Relaxed structures: Pnma SrGd2O4(001) on Fd-3m Si(111)

2 cells of SrGd2O4(001) on 5 of Si(111), with [010] along [1-21]; the film is strained by −3.6% and −4.5% in the plane and +2.6% along its normal. The learned potential PET-MAD placed the film on the substrate, for up to three pairs of terminations. DFT then relaxed up to 6 Å on each side of the interface, with the rest of the substrate held and the rest of the film rigid, and the same atoms of each slab alone.

The interface (32 Gd, 5 H, 64 O, 80 Si and 16 Sr atoms), relaxed in r2SCAN+rVV10:
197
Lattice="0 6.6516 0 -9.6007 -3.3258 0 0 0 64" pbc="T T F"
H -9.589 -3.32 7.346
H -7.669 0.006 7.346
H -3.829 0.006 7.346
H -5.749 3.332 7.346
H -1.909 3.332 7.346
Si -9.592 -3.322 8.84
Si -7.672 0.004 8.84
Si -3.832 0.004 8.84
Si -5.752 3.33 8.84
Si -1.911 3.33 8.84
Si -7.673 -2.215 9.596
Si -9.593 1.111 9.596
Si -5.753 1.111 9.596
Si -1.913 1.111 9.596
Si -3.833 4.437 9.596
Si -7.671 -2.214 11.945
Si -9.591 1.112 11.945
Si -5.751 1.112 11.945
Si -1.911 1.112 11.945
Si -3.831 4.438 11.945
Si -9.591 -1.106 12.725
Si -5.751 -1.106 12.725
Si -7.671 2.22 12.725
Si -3.831 2.22 12.725
Si -1.911 5.546 12.725
Si -5.76 -1.109 15.072
Si -7.681 2.217 15.072
Si -3.84 2.217 15.072
Si 0 2.217 15.072
Si -1.92 5.543 15.072
Si -7.681 0 15.855
Si -3.84 0 15.855
Si 0 0 15.855
Si -5.76 3.326 15.855
Si -1.92 3.326 15.855
Si -7.681 0 18.207
Si -3.84 0 18.207
Si 0 0 18.207
Si -5.76 3.326 18.207
Si -1.92 3.326 18.207
Si -7.681 -2.217 18.991
Si -5.76 1.109 18.991
Si -1.92 1.109 18.991
Si -3.84 4.434 18.991
Si 0 4.434 18.991
Si -7.681 -2.217 21.343
Si -5.76 1.109 21.343
Si -1.92 1.109 21.343
Si -3.84 4.434 21.343
Si 0 4.434 21.343
Si -5.76 -1.109 22.127
Si -7.681 2.217 22.127
Si -3.84 2.217 22.127
Si 0 2.217 22.127
Si -1.92 5.543 22.127
Si -5.76 -1.109 24.478
Si -7.681 2.217 24.478
Si -3.84 2.217 24.478
Si 0 2.217 24.478
Si -1.92 5.543 24.478
Si -7.681 0 25.262
Si -3.84 0 25.262
Si 0 0 25.262
Si -5.76 3.326 25.262
Si -1.92 3.326 25.262
Si -7.652 0.023 27.6
Si -0.038 0.025 27.593
Si -5.732 3.318 27.603
Si -1.927 3.27 27.615
Si -3.834 0.033 27.669
Si -7.68 -2.221 28.261
Si -0.013 4.441 28.262
Si -3.805 4.443 28.36
Si -5.778 1.139 28.499
Si -1.9 1.086 28.574
Si -7.589 -2.19 30.559
Si -0.043 4.447 30.574
Si -3.829 4.347 30.682
Si -5.778 1.098 30.907
Si -1.868 1.073 31.043
Si -7.855 2.324 31.448
Si -5.703 -1.218 31.504
Si -9.387 -1.012 31.451
Si -1.923 5.344 31.627
Si -3.837 2.241 31.721
O -8.838 -0.613 33.039
O -8.273 2.656 33.105
O -1.818 4.81 33.304
Sr -6.021 2.94 33.94
O -1.744 1.202 33.994
Sr -6.234 -0.409 34.271
Gd -9.289 -2.289 34.448
Gd -9.386 1.102 34.416
Gd -2.881 2.895 34.601
Gd -2.874 -0.428 34.814
O -4.493 1.196 34.983
O -4.49 4.595 34.954
O -7.335 -2.15 35.724
O -7.464 1.197 35.685
O -0.403 2.828 35.937
O -0.485 6.071 35.946
O -3.192 2.854 36.886
O -3.195 -0.451 37
Gd -8.049 2.829 37.242
Gd -4.769 4.516 37.238
Gd -8.075 -0.488 37.263
Gd -4.76 1.216 37.264
Sr -1.535 1.2 37.801
Sr -1.542 4.506 37.813
O -6.043 -0.466 38.141
O -6.048 2.86 38.175
O -8.706 -2.155 38.562
O -8.7 1.181 38.57
O -3.887 1.191 39.371
O -3.887 4.517 39.371
O -1.236 2.84 39.803
O -1.236 6.166 39.803
Sr -6.374 -2.131 40.167
Sr -6.374 1.195 40.167
Gd -9.585 -2.169 40.723
Gd -3.266 -0.474 40.679
Gd -9.585 1.157 40.723
Gd -3.266 2.852 40.679
O -8.077 -0.465 41.085
O -8.077 2.861 41.085
O -5.245 -0.52 41.879
O -5.245 2.806 41.879
O -2.662 1.221 42.231
O -2.662 4.547 42.231
O -9.432 -2.161 43.026
O -9.432 1.164 43.026
Gd -7.923 -0.46 43.389
Gd -4.64 1.172 43.431
Gd -7.923 2.866 43.389
Gd -4.64 4.497 43.431
Sr -1.534 -0.493 43.944
Sr -1.534 2.833 43.944
O -6.671 -2.142 44.306
O -6.671 1.184 44.306
O -4.021 -0.493 44.741
O -4.021 2.833 44.741
O -8.822 -0.492 45.517
O -8.822 2.834 45.517
O -1.871 1.185 45.954
O -1.871 4.511 45.954
Sr -6.333 -0.494 46.314
Sr -6.333 2.832 46.314
Gd -9.44 -2.154 46.827
Gd -9.44 1.172 46.827
Gd -3.123 -0.458 46.87
Gd -3.123 2.868 46.87
O -4.632 1.165 47.233
O -4.632 4.491 47.233
O -7.463 -2.106 48.027
O -7.463 1.22 48.027
O -0.443 2.804 48.378
O -0.443 6.13 48.378
O -3.275 -0.464 49.173
O -3.275 2.862 49.173
Gd -4.783 1.16 49.537
Gd -4.783 4.486 49.537
Gd -8.065 -0.473 49.578
Gd -8.065 2.852 49.578
Sr -1.571 1.192 50.092
Sr -1.571 4.517 50.092
O -6.036 -0.485 50.455
O -6.036 2.841 50.455
O -8.688 -2.134 50.887
O -8.688 1.192 50.887
O -3.887 1.191 51.666
O -3.887 4.517 51.666
O -1.221 2.853 52.073
O -1.221 6.179 52.073
Sr -6.335 -2.135 52.441
Sr -6.335 1.191 52.441
Gd -9.596 -2.136 52.989
Gd -3.259 -0.473 52.964
Gd -9.596 1.19 52.989
Gd -3.259 2.853 52.964
O -8.054 -0.472 53.284
O -8.054 2.854 53.284
O -5.238 -0.472 54.183
O -5.238 2.854 54.183
O -2.433 1.191 54.357
O -2.433 4.517 54.357
O -9.256 -2.135 55.366
Gd -7.562 -0.472 55.434
O -9.256 1.191 55.366
Gd -7.562 2.854 55.434
Gd -4.49 1.192 55.849
Gd -4.49 4.517 55.849
Sr -1.376 -0.472 55.956
Sr -1.376 2.854 55.956
O -6.584 -2.135 56.352
O -6.584 1.191 56.352
O -3.516 -0.471 56.761
O -3.516 2.855 56.761

The strained slab of Pnma SrGd2O4(001) alone (32 Gd, 64 O and 16 Sr atoms), relaxed in r2SCAN+rVV10:
112
Lattice="0 6.6516 0 -9.6007 -3.3258 0 0 0 38.4" pbc="T T F"
O -8.165 -0.475 7.467
O -8.165 2.851 7.467
O -1.674 1.189 7.829
O -1.675 4.514 7.829
Sr -6.05 -0.474 8.304
Sr -6.05 2.852 8.304
Gd -9.181 -2.138 8.379
Gd -9.181 1.188 8.379
Gd -2.627 -0.474 8.839
Gd -2.627 2.852 8.839
O -4.351 1.189 8.902
O -4.351 4.515 8.902
O -7.106 -2.138 9.917
O -7.106 1.188 9.917
O -0.387 2.851 10.06
O -0.387 6.177 10.06
O -3.161 -0.474 11.023
O -3.161 2.852 11.023
Gd -8 -0.475 11.322
Gd -4.744 1.189 11.29
Gd -8 2.851 11.322
Gd -4.744 4.515 11.289
Sr -1.485 1.189 11.896
Sr -1.485 4.515 11.896
O -5.964 -0.473 12.26
O -5.964 2.852 12.26
O -8.625 -2.138 12.646
O -8.625 1.187 12.646
O -3.82 1.192 13.433
O -3.82 4.518 13.433
O -1.169 2.841 13.865
O -1.169 6.167 13.865
Sr -6.307 -2.13 14.23
Sr -6.307 1.195 14.23
Gd -3.199 -0.473 14.742
Gd -3.199 2.853 14.742
Gd -9.518 -2.168 14.785
Gd -9.518 1.158 14.785
O -8.01 -0.464 15.147
O -8.01 2.862 15.147
O -5.178 -0.519 15.942
O -5.178 2.807 15.942
O -2.595 1.222 16.294
O -2.595 4.548 16.294
O -9.365 -2.16 17.088
O -9.365 1.165 17.088
Gd -7.856 -0.459 17.451
Gd -4.573 1.173 17.493
Gd -7.856 2.867 17.451
Gd -4.573 4.498 17.493
Sr -1.467 -0.492 18.006
Sr -1.467 2.834 18.006
O -6.604 -2.141 18.369
O -6.604 1.185 18.369
O -3.954 -0.492 18.803
O -3.954 2.834 18.803
O -8.755 -0.491 19.58
O -8.755 2.835 19.58
O -1.804 1.186 20.016
O -1.804 4.512 20.016
Sr -6.266 -0.493 20.377
Sr -6.266 2.833 20.377
Gd -9.373 -2.153 20.89
Gd -3.056 -0.457 20.933
Gd -9.373 1.173 20.89
Gd -3.056 2.869 20.933
O -4.565 1.166 21.296
O -4.565 4.492 21.296
O -7.396 -2.105 22.09
O -7.396 1.221 22.09
O -0.376 2.805 22.441
O -0.376 6.131 22.441
O -3.208 -0.463 23.236
O -3.208 2.862 23.236
Gd -7.998 -0.473 23.641
Gd -4.716 1.161 23.6
Gd -7.998 2.853 23.641
Gd -4.716 4.487 23.6
Sr -1.504 1.192 24.154
Sr -1.504 4.518 24.154
O -5.969 -0.484 24.517
O -5.969 2.842 24.517
O -8.621 -2.133 24.95
O -8.621 1.193 24.95
O -3.82 1.192 25.729
O -3.82 4.518 25.729
O -1.154 2.854 26.136
O -1.154 6.18 26.136
Sr -6.268 -2.134 26.503
Sr -6.268 1.192 26.503
Gd -3.192 -0.472 27.027
Gd -3.192 2.854 27.027
Gd -9.529 -2.135 27.052
Gd -9.529 1.191 27.052
O -7.987 -0.471 27.347
O -7.987 2.854 27.347
O -5.171 -0.471 28.245
O -5.171 2.854 28.245
O -2.366 1.192 28.42
O -2.366 4.518 28.42
O -9.189 -2.134 29.429
O -9.189 1.192 29.429
Gd -7.495 -0.471 29.497
Gd -7.495 2.855 29.497
Gd -4.423 1.192 29.912
Gd -4.423 4.518 29.912
Sr -1.309 2.855 30.019
Sr -1.309 6.181 30.019
O -6.517 -2.134 30.414
O -6.517 1.192 30.414
O -3.449 -0.47 30.824
O -3.449 2.856 30.824
